Relaxed structures from a DFT study of Ru on Mo's site at the 1/2⟨111⟩ edge dislocation in Mo (Im-3m)

They can include metastable forms and reference structures, such as a clean host or a free molecule. Learned potentials proposed many of the starting structures, and made any amorphous part.

The defect in the dipole's cell (Mo608Ru), relaxed in PBEsol with the first 430 atoms held:
609
Lattice="39.4671 0 0 0.48 30.9928 -2.5555 0 0 7.6665" pbc="T T T"
Mo 0.737 15.525 -1.279
Mo 19.166 15.548 -1.276
Mo 3.352 15.666 -1.283
Mo 16.553 15.688 -1.271
Mo 5.978 15.79 -1.285
Mo 13.926 15.808 -1.269
Mo 8.623 15.868 -1.281
Mo 11.278 15.875 -1.274
Mo 19.305 20.083 -1.265
Mo 3.249 20.169 -1.292
Mo 16.651 20.191 -1.264
Mo 5.921 20.255 -1.288
Mo 8.605 20.305 -1.281
Mo 11.294 20.31 -1.274
Mo 13.979 20.27 -1.267
Mo 3.116 24.606 -1.279
Mo 16.776 24.633 -1.279
Mo 5.853 24.684 -1.278
Mo 8.585 24.732 -1.278
Mo 11.314 24.739 -1.277
Mo 14.043 24.704 -1.277
Mo 19.711 28.874 -1.284
Mo 2.982 28.958 -1.275
Mo 16.897 29.002 -1.282
Mo 5.782 29.067 -1.276
Mo 8.563 29.141 -1.276
Mo 14.105 29.103 -1.283
Mo 11.332 29.156 -1.281
Mo 7.921 9.15 -0.061
Mo 0.536 0.027 -0.001
Mo 17.433 0.123 -0.001
Mo 3.369 0.162 -0.002
Mo 6.193 0.287 -0.003
Mo 14.602 0.259 -0.001
Mo 8.998 0.365 -0.001
Mo 11.792 0.355 -0.001
Mo 26 4.092 0.002
Mo 28.751 4.053 -0.001
Mo 31.499 4.063 -0.003
Mo 34.255 4.121 -0.004
Mo 23.237 4.174 0.003
Mo 37.024 4.211 -0.005
Mo 0.342 4.321 -0.009
Mo 20.457 4.281 0.006
Mo 3.151 4.448 -0.015
Mo 17.654 4.41 0.012
Mo 6.005 4.602 -0.018
Mo 14.806 4.567 0.015
Mo 11.882 4.737 0
Mo 8.942 4.756 -0.001
Mo 26.061 8.509 -0.007
Mo 28.769 8.474 -0.003
Mo 31.477 8.481 0.001
Mo 34.185 8.527 0.005
Mo 23.36 8.578 -0.009
Mo 36.887 8.604 0.007
Mo 20.668 8.673 -0.008
Mo 39.581 8.703 0.005
Mo 2.783 8.817 0
Mo 17.996 8.785 -0.003
Mo 15.368 8.926 0.015
Mo 5.402 8.957 -0.021
Mo 10.372 9.237 0.008
Mo 28.786 12.909 -0.006
Mo 31.459 12.915 0.003
Mo 26.12 12.958 -0.013
Mo 34.122 12.977 0.009
Mo 23.472 13.054 -0.015
Mo 36.768 13.08 0.011
Mo 20.845 13.179 -0.012
Mo 39.395 13.207 0.009
Mo 2.541 13.349 0.006
Mo 18.233 13.32 -0.008
Mo 5.145 13.5 0.004
Mo 15.631 13.474 -0.004
Mo 7.76 13.626 0.002
Mo 13.021 13.609 -0.001
Mo 10.391 13.67 0
Mo 20.969 17.727 0.007
Mo 39.271 17.75 -0.011
Mo 2.426 17.883 -0.013
Mo 18.353 17.864 0.012
Mo 5.066 17.995 -0.012
Mo 15.719 17.981 0.014
Mo 7.724 18.072 -0.007
Mo 10.396 18.096 0.002
Mo 13.065 18.064 0.01
Mo 2.286 22.367 -0.008
Mo 15.813 22.448 0.007
Mo 18.508 22.36 0.006
Mo 4.986 22.452 -0.007
Mo 7.693 22.509 -0.004
Mo 10.401 22.529 0.001
Mo 13.109 22.507 0.004
Mo 2.124 26.756 0.004
Mo 18.688 26.756 -0.007
Mo 4.898 26.854 0.002
Mo 7.657 26.924 0.001
Mo 10.407 26.95 0
Mo 13.156 26.926 -0.003
Mo 15.914 26.857 -0.004
Mo 21.696 30.924 -0.001
Mo 12.836 9.119 0.058
Mo 4.847 6.682 1.25
Mo 7.726 6.818 1.226
Mo 22.242 2.038 1.281
Mo 36.157 2.006 1.274
Mo 38.969 2.127 1.272
Mo 19.421 2.17 1.283
Mo 2.33 2.26 1.269
Mo 16.58 2.319 1.285
Mo 5.179 2.408 1.269
Mo 8.033 2.543 1.271
Mo 13.721 2.477 1.281
Mo 10.875 2.571 1.279
Mo 25.12 6.316 1.276
Mo 27.85 6.268 1.276
Mo 30.578 6.262 1.276
Mo 33.309 6.298 1.277
Mo 22.385 6.396 1.278
Mo 36.044 6.367 1.277
Mo 19.643 6.496 1.283
Mo 38.785 6.46 1.275
Mo 2.066 6.567 1.267
Mo 16.886 6.612 1.296
Mo 14.068 6.742 1.31
Mo 11.056 6.852 1.3
Mo 27.882 10.699 1.27
Mo 30.571 10.69 1.277
Mo 33.258 10.725 1.284
Mo 22.534 10.842 1.262
Mo 25.2 10.752 1.264
Mo 35.934 10.801 1.29
Mo 38.594 10.906 1.29
Mo 1.764 11.03 1.288
Mo 19.887 10.957 1.265
Mo 17.268 11.093 1.27
Mo 4.369 11.178 1.281
Mo 14.681 11.264 1.281
Mo 6.945 11.353 1.271
Mo 12.107 11.42 1.286
Mo 9.524 11.462 1.274
Mo 22.646 15.356 1.27
Mo 38.463 15.43 1.279
Mo 20.036 15.499 1.276
Mo 1.608 15.573 1.275
Mo 17.425 15.642 1.284
Mo 4.225 15.71 1.271
Mo 6.857 15.822 1.271
Mo 14.804 15.772 1.287
Mo 9.509 15.879 1.276
Mo 12.163 15.86 1.284
Mo 20.184 20.042 1.288
Mo 1.477 20.097 1.264
Mo 4.138 20.201 1.263
Mo 14.872 20.248 1.29
Mo 17.538 20.157 1.291
Mo 6.814 20.276 1.27
Mo 9.502 20.311 1.276
Mo 12.19 20.302 1.284
Mo 4.029 24.635 1.277
Mo 17.689 24.604 1.276
Mo 6.765 24.704 1.276
Mo 9.495 24.739 1.278
Mo 12.223 24.732 1.278
Mo 14.953 24.684 1.278
Mo 1.106 28.876 1.282
Mo 3.917 28.997 1.28
Mo 17.833 28.961 1.272
Mo 6.712 29.097 1.28
Mo 12.255 29.145 1.275
Mo 15.033 29.074 1.272
Mo 9.486 29.154 1.278
Mo 37.95 4.246 2.55
Mo 1.275 4.361 2.545
Mo 4.096 4.495 2.539
Mo 6.971 4.659 2.537
Mo 26.964 8.493 2.55
Mo 21.564 8.639 2.547
Mo 24.26 8.552 2.547
Mo 6.254 9.014 2.521
Mo 8.748 9.203 2.507
Mo 27.007 12.936 2.544
Mo 24.353 13.019 2.54
Mo 21.718 13.135 2.542
Mo 19.102 13.271 2.546
Mo 0.676 17.796 2.544
Mo 3.303 17.923 2.542
Mo 5.95 18.025 2.544
Mo 3.185 22.398 2.547
Mo 5.887 22.475 2.549
Mo 19.617 26.718 2.547
Mo 1.48 0.072 2.554
Mo 18.378 0.075 2.554
Mo 4.312 0.206 2.554
Mo 15.544 0.216 2.554
Mo 7.13 0.321 2.553
Mo 12.727 0.331 2.556
Mo 9.93 0.373 2.554
Mo 24.16 4.143 2.558
Mo 26.917 4.074 2.557
Mo 29.666 4.051 2.554
Mo 32.417 4.078 2.552
Mo 35.176 4.148 2.552
Mo 21.386 4.243 2.561
Mo 18.592 4.365 2.566
Mo 15.761 4.51 2.57
Mo 12.871 4.684 2.567
Mo 9.923 4.78 2.555
Mo 29.671 8.472 2.554
Mo 32.38 8.492 2.558
Mo 35.087 8.55 2.561
Mo 37.787 8.635 2.562
Mo 1.008 8.739 2.56
Mo 18.882 8.746 2.551
Mo 3.665 8.86 2.552
Mo 16.235 8.876 2.562
Mo 13.665 9.045 2.599
Mo 11.18 9.222 2.593
Mo 29.677 12.905 2.552
Mo 32.348 12.93 2.561
Mo 35.006 13.008 2.566
Mo 37.646 13.12 2.566
Mo 0.801 13.253 2.564
Mo 3.409 13.399 2.561
Mo 16.498 13.422 2.551
Mo 6.015 13.547 2.559
Mo 13.892 13.569 2.553
Mo 8.635 13.652 2.557
Mo 11.269 13.661 2.556
Mo 19.227 17.82 2.566
Mo 16.6 17.945 2.569
Mo 13.952 18.041 2.567
Mo 8.614 18.086 2.55
Mo 11.287 18.092 2.56
Mo 19.405 22.326 2.561
Mo 16.712 22.421 2.562
Mo 8.596 22.52 2.553
Mo 11.304 22.526 2.557
Mo 14.012 22.491 2.56
Mo 3.05 26.791 2.558
Mo 16.837 26.826 2.55
Mo 5.819 26.882 2.557
Mo 8.574 26.938 2.556
Mo 11.323 26.948 2.554
Mo 14.074 26.907 2.552
Mo 39.539 30.976 2.555
Mo 23.177 1.997 3.836
Mo 37.092 2.045 3.829
Mo 20.364 2.124 3.837
Mo 0.443 2.17 3.827
Mo 3.277 2.308 3.824
Mo 17.53 2.267 3.84
Mo 14.674 2.425 3.839
Mo 6.132 2.458 3.825
Mo 8.98 2.568 3.826
Mo 11.822 2.555 3.837
Mo 26.031 6.296 3.831
Mo 28.759 6.262 3.831
Mo 31.488 6.269 3.831
Mo 34.22 6.318 3.832
Mo 23.297 6.366 3.832
Mo 36.957 6.397 3.832
Mo 0.233 6.494 3.828
Mo 20.558 6.461 3.835
Mo 2.987 6.605 3.816
Mo 17.809 6.572 3.845
Mo 5.788 6.724 3.801
Mo 8.73 6.847 3.791
Mo 26.093 10.73 3.821
Mo 28.778 10.691 3.827
Mo 31.467 10.697 3.834
Mo 34.152 10.747 3.842
Mo 23.421 10.809 3.817
Mo 36.823 10.834 3.845
Mo 20.767 10.916 3.819
Mo 39.476 10.945 3.845
Mo 18.138 11.045 3.824
Mo 2.636 11.076 3.842
Mo 5.231 11.236 3.833
Mo 15.54 11.203 3.832
Mo 7.805 11.399 3.826
Mo 12.967 11.376 3.841
Mo 10.387 11.468 3.835
Mo 23.518 15.311 3.824
Mo 36.719 15.337 3.837
Mo 20.905 15.451 3.829
Mo 39.334 15.478 3.833
Mo 2.48 15.62 3.828
Mo 18.296 15.595 3.837
Mo 15.679 15.732 3.841
Mo 5.101 15.752 3.825
Mo 7.739 15.848 3.828
Mo 13.045 15.837 3.841
Mo 10.394 15.881 3.835
Mo 2.362 20.134 3.819
Mo 18.423 20.121 3.846
Mo 5.028 20.23 3.821
Mo 15.762 20.221 3.846
Mo 7.709 20.293 3.827
Mo 10.398 20.313 3.834
Mo 13.085 20.288 3.841
Mo 2.202 24.575 3.833
Mo 18.602 24.572 3.83
Mo 4.942 24.661 3.832
Mo 7.675 24.72 3.832
Mo 10.405 24.741 3.833
Mo 13.133 24.72 3.833
Mo 15.864 24.66 3.832
Mo 2.045 28.918 3.836
Mo 18.771 28.919 3.827
Mo 4.851 29.034 3.835
Mo 15.964 29.04 3.828
Mo 7.638 29.122 3.835
Mo 13.179 29.128 3.829
Mo 10.409 29.159 3.832
Mo 15.018 6.695 3.86
Mo 12.106 6.833 3.881
Mo 19.324 0.027 5.11
Mo 2.425 0.117 5.11
Mo 5.254 0.248 5.109
Mo 16.488 0.17 5.109
Mo 8.065 0.348 5.109
Mo 13.663 0.298 5.111
Mo 10.86 0.369 5.109
Mo 25.081 4.116 5.113
Mo 27.834 4.061 5.111
Mo 30.582 4.054 5.108
Mo 33.335 4.097 5.107
Mo 22.313 4.207 5.115
Mo 36.099 4.179 5.106
Mo 19.526 4.322 5.119
Mo 38.878 4.283 5.103
Mo 2.211 4.403 5.099
Mo 5.047 4.546 5.093
Mo 16.71 4.458 5.126
Mo 13.843 4.626 5.127
Mo 7.948 4.712 5.099
Mo 10.895 4.772 5.108
Mo 25.16 8.528 5.103
Mo 27.866 8.482 5.106
Mo 30.574 8.474 5.11
Mo 33.283 8.508 5.114
Mo 22.462 8.607 5.102
Mo 35.988 8.576 5.117
Mo 19.774 8.708 5.104
Mo 38.685 8.668 5.117
Mo 1.898 8.776 5.114
Mo 17.114 8.829 5.112
Mo 4.54 8.907 5.101
Mo 14.512 8.981 5.139
Mo 7.095 9.082 5.061
Mo 9.574 9.234 5.087
Mo 27.895 12.919 5.101
Mo 30.568 12.907 5.111
Mo 25.235 12.986 5.096
Mo 33.236 12.951 5.118
Mo 35.888 13.042 5.121
Mo 22.594 13.093 5.096
Mo 19.972 13.224 5.099
Mo 38.521 13.163 5.121
Mo 1.672 13.3 5.119
Mo 4.277 13.45 5.115
Mo 17.365 13.37 5.104
Mo 14.762 13.523 5.107
Mo 6.886 13.59 5.114
Mo 12.146 13.64 5.111
Mo 9.513 13.667 5.112
Mo 1.55 17.84 5.099
Mo 20.099 17.774 5.12
Mo 17.478 17.906 5.124
Mo 4.184 17.96 5.098
Mo 14.837 18.013 5.123
Mo 6.836 18.051 5.101
Mo 9.504 18.094 5.109
Mo 12.177 18.081 5.118
Mo 4.085 22.426 5.103
Mo 17.611 22.392 5.118
Mo 6.79 22.494 5.105
Mo 9.499 22.527 5.11
Mo 12.207 22.519 5.113
Mo 14.913 22.471 5.117
Mo 3.974 26.824 5.113
Mo 17.761 26.792 5.105
Mo 6.739 26.905 5.112
Mo 9.491 26.947 5.111
Mo 12.239 26.94 5.108
Mo 14.993 26.884 5.107
Mo 20.75 30.972 5.11
Mo 12.011 9.179 5.168
Mo 6.746 6.771 6.35
Mo 21.304 2.08 6.392
Mo 38.03 2.085 6.383
Mo 1.385 2.214 6.382
Mo 18.477 2.218 6.394
Mo 4.227 2.357 6.38
Mo 15.628 2.372 6.396
Mo 7.084 2.505 6.384
Mo 12.77 2.521 6.391
Mo 9.927 2.575 6.386
Mo 24.209 6.34 6.387
Mo 26.94 6.28 6.386
Mo 29.668 6.26 6.387
Mo 32.398 6.281 6.387
Mo 35.132 6.341 6.387
Mo 21.472 6.427 6.389
Mo 37.871 6.428 6.387
Mo 1.149 6.53 6.381
Mo 18.727 6.533 6.397
Mo 3.913 6.644 6.367
Mo 15.956 6.653 6.412
Mo 13.098 6.794 6.433
Mo 9.837 6.851 6.375
Mo 26.987 10.712 6.378
Mo 29.674 10.688 6.385
Mo 32.363 10.709 6.392
Mo 24.31 10.779 6.374
Mo 35.044 10.772 6.399
Mo 21.649 10.878 6.373
Mo 37.71 10.868 6.401
Mo 0.888 10.987 6.401
Mo 19.011 11 6.377
Mo 3.505 11.125 6.396
Mo 16.403 11.146 6.383
Mo 6.089 11.297 6.385
Mo 13.826 11.325 6.396
Mo 8.665 11.438 6.381
Mo 11.248 11.452 6.396
Mo 21.775 15.403 6.383
Mo 37.592 15.383 6.391
Mo 27.958 24.163 -1.354
Mo 29.689 19.543 -1.284
Mo 27.108 19.628 -1.289
Mo 32.26 19.609 -1.271
Mo 24.535 19.799 -1.279
Mo 34.845 19.759 -1.273
Mo 37.437 19.925 -1.287
Mo 21.935 19.953 -1.271
Mo 0.597 20.057 -1.291
Mo 25.061 24.306 -1.314
Mo 22.264 24.427 -1.295
Mo 37.082 24.397 -1.258
Mo 19.516 24.538 -1.283
Mo 39.839 24.509 -1.274
Mo 28.248 28.448 -1.283
Mo 31.091 28.427 -1.276
Mo 33.933 28.534 -1.277
Mo 25.399 28.575 -1.287
Mo 22.545 28.732 -1.287
Mo 36.79 28.689 -1.272
Mo 39.63 28.832 -1.273
Mo 31.358 24.134 -1.219
Mo 34.277 24.273 -1.242
Mo 28.805 17.347 -0.003
Mo 26.184 17.436 0.001
Mo 31.435 17.355 0
Mo 34.055 17.456 -0.005
Mo 23.575 17.577 0.002
Mo 36.663 17.602 -0.005
Mo 28.899 21.774 -0.05
Mo 26.413 21.96 -0.049
Mo 33.822 21.985 0.045
Mo 23.839 22.124 -0.013
Mo 36.409 22.14 0.008
Mo 21.191 22.252 0.002
Mo 39.065 22.264 -0.005
Mo 30.144 26.211 -0.006
Mo 27.199 26.315 -0.02
Mo 33.089 26.329 0.015
Mo 24.311 26.49 -0.02
Mo 35.971 26.503 0.016
Mo 21.482 26.635 -0.014
Mo 38.797 26.641 0.01
Mo 30.144 30.625 -0.003
Mo 27.347 30.667 -0.005
Mo 32.942 30.674 0.001
Mo 24.53 30.783 -0.001
Mo 35.76 30.793 -0.001
Mo 38.592 30.929 -0.001
Mo 31.332 21.789 0.058
Mo 28.947 24.13 1.217
Mo 26.002 24.259 1.236
Mo 30.587 1.845 1.276
Mo 25.041 1.925 1.28
Mo 27.819 1.855 1.279
Mo 33.362 1.903 1.273
Mo 27.911 15.143 1.272
Mo 30.563 15.127 1.277
Mo 25.27 15.229 1.267
Mo 33.213 15.182 1.284
Mo 35.845 15.292 1.284
Mo 27.977 19.592 1.27
Mo 30.549 19.551 1.286
Mo 33.129 19.647 1.286
Mo 25.393 19.735 1.269
Mo 35.705 19.822 1.276
Mo 22.805 19.905 1.283
Mo 38.31 19.972 1.267
Mo 35.213 24.319 1.311
Mo 23.188 24.387 1.254
Mo 38.005 24.435 1.289
Mo 1.287 24.542 1.279
Mo 20.43 24.503 1.27
Mo 29.195 28.424 1.27
Mo 26.355 28.521 1.273
Mo 32.04 28.458 1.278
Mo 34.889 28.587 1.283
Mo 23.496 28.679 1.268
Mo 37.74 28.741 1.284
Mo 20.653 28.829 1.27
Mo 32.327 24.177 1.351
Mo 37.532 17.652 2.548
Mo 27.234 21.875 2.485
Mo 24.702 22.072 2.536
Mo 0.491 22.3 2.549
Mo 31.129 26.248 2.537
Mo 25.273 26.43 2.538
Mo 22.419 26.589 2.539
Mo 29.682 17.342 2.556
Mo 27.057 17.399 2.555
Mo 32.311 17.378 2.554
Mo 24.443 17.525 2.557
Mo 34.926 17.501 2.551
Mo 21.84 17.679 2.561
Mo 32.157 21.84 2.621
Mo 29.69 21.862 2.56
Mo 34.673 22.04 2.585
Mo 22.077 22.214 2.554
Mo 37.291 22.185 2.556
Mo 28.2 26.257 2.553
Mo 34.057 26.393 2.577
Mo 36.917 26.552 2.569
Mo 39.731 26.681 2.562
Mo 28.282 30.646 2.554
Mo 31.073 30.633 2.553
Mo 25.472 30.74 2.552
Mo 33.88 30.712 2.555
Mo 36.703 30.838 2.555
Mo 22.642 30.876 2.554
Mo 28.743 1.843 3.833
Mo 25.969 1.897 3.836
Mo 31.511 1.859 3.829
Mo 34.29 1.933 3.829
Mo 28.795 15.129 3.827
Mo 31.447 15.137 3.836
Mo 26.147 15.194 3.824
Mo 34.093 15.213 3.84
Mo 28.836 19.579 3.825
Mo 31.402 19.59 3.842
Mo 26.25 19.673 3.824
Mo 33.987 19.696 3.839
Mo 23.672 19.853 3.835
Mo 36.569 19.875 3.828
Mo 21.061 19.998 3.842
Mo 39.186 20.016 3.821
Mo 26.978 24.194 3.777
Ru 30.188 24.201 3.817
Mo 24.118 24.347 3.804
Mo 21.346 24.465 3.822
Mo 38.923 24.473 3.84
Mo 30.144 28.414 3.831
Mo 27.306 28.478 3.825
Mo 32.983 28.491 3.837
Mo 24.445 28.629 3.823
Mo 35.843 28.641 3.84
Mo 21.597 28.781 3.825
Mo 38.687 28.787 3.839
Mo 33.302 24.21 3.882
Mo 36.157 24.358 3.857
Mo 30.558 17.344 5.108
Mo 27.928 17.365 5.11
Mo 33.182 17.416 5.108
Mo 25.312 17.478 5.112
Mo 35.795 17.549 5.107
Mo 22.708 17.628 5.115
Mo 38.401 17.702 5.102
Mo 28.074 21.815 5.053
Mo 30.533 21.867 5.119
Mo 25.567 22.019 5.076
Mo 35.543 22.091 5.124
Mo 22.961 22.17 5.107
Mo 38.177 22.227 5.109
Mo 1.388 22.335 5.103
Mo 20.3 22.29 5.115
Mo 29.165 26.228 5.119
Mo 32.096 26.272 5.11
Mo 26.229 26.377 5.085
Mo 35.012 26.444 5.123
Mo 23.364 26.541 5.093
Mo 37.861 26.598 5.123
Mo 1.194 26.72 5.116
Mo 20.548 26.677 5.1
Mo 29.215 30.629 5.108
Mo 26.41 30.702 5.108
Mo 32.007 30.651 5.109
Mo 23.587 30.829 5.11
Mo 34.818 30.75 5.112
Mo 37.648 30.883 5.11
Mo 33.001 21.897 5.181
Mo 29.665 1.842 6.387
Mo 26.896 1.872 6.39
Mo 32.435 1.877 6.385
Mo 24.11 1.961 6.391
Mo 35.223 1.968 6.385
Mo 29.678 15.125 6.386
Mo 27.028 15.166 6.38
Mo 32.331 15.155 6.392
Mo 24.393 15.268 6.379
Mo 34.97 15.251 6.395
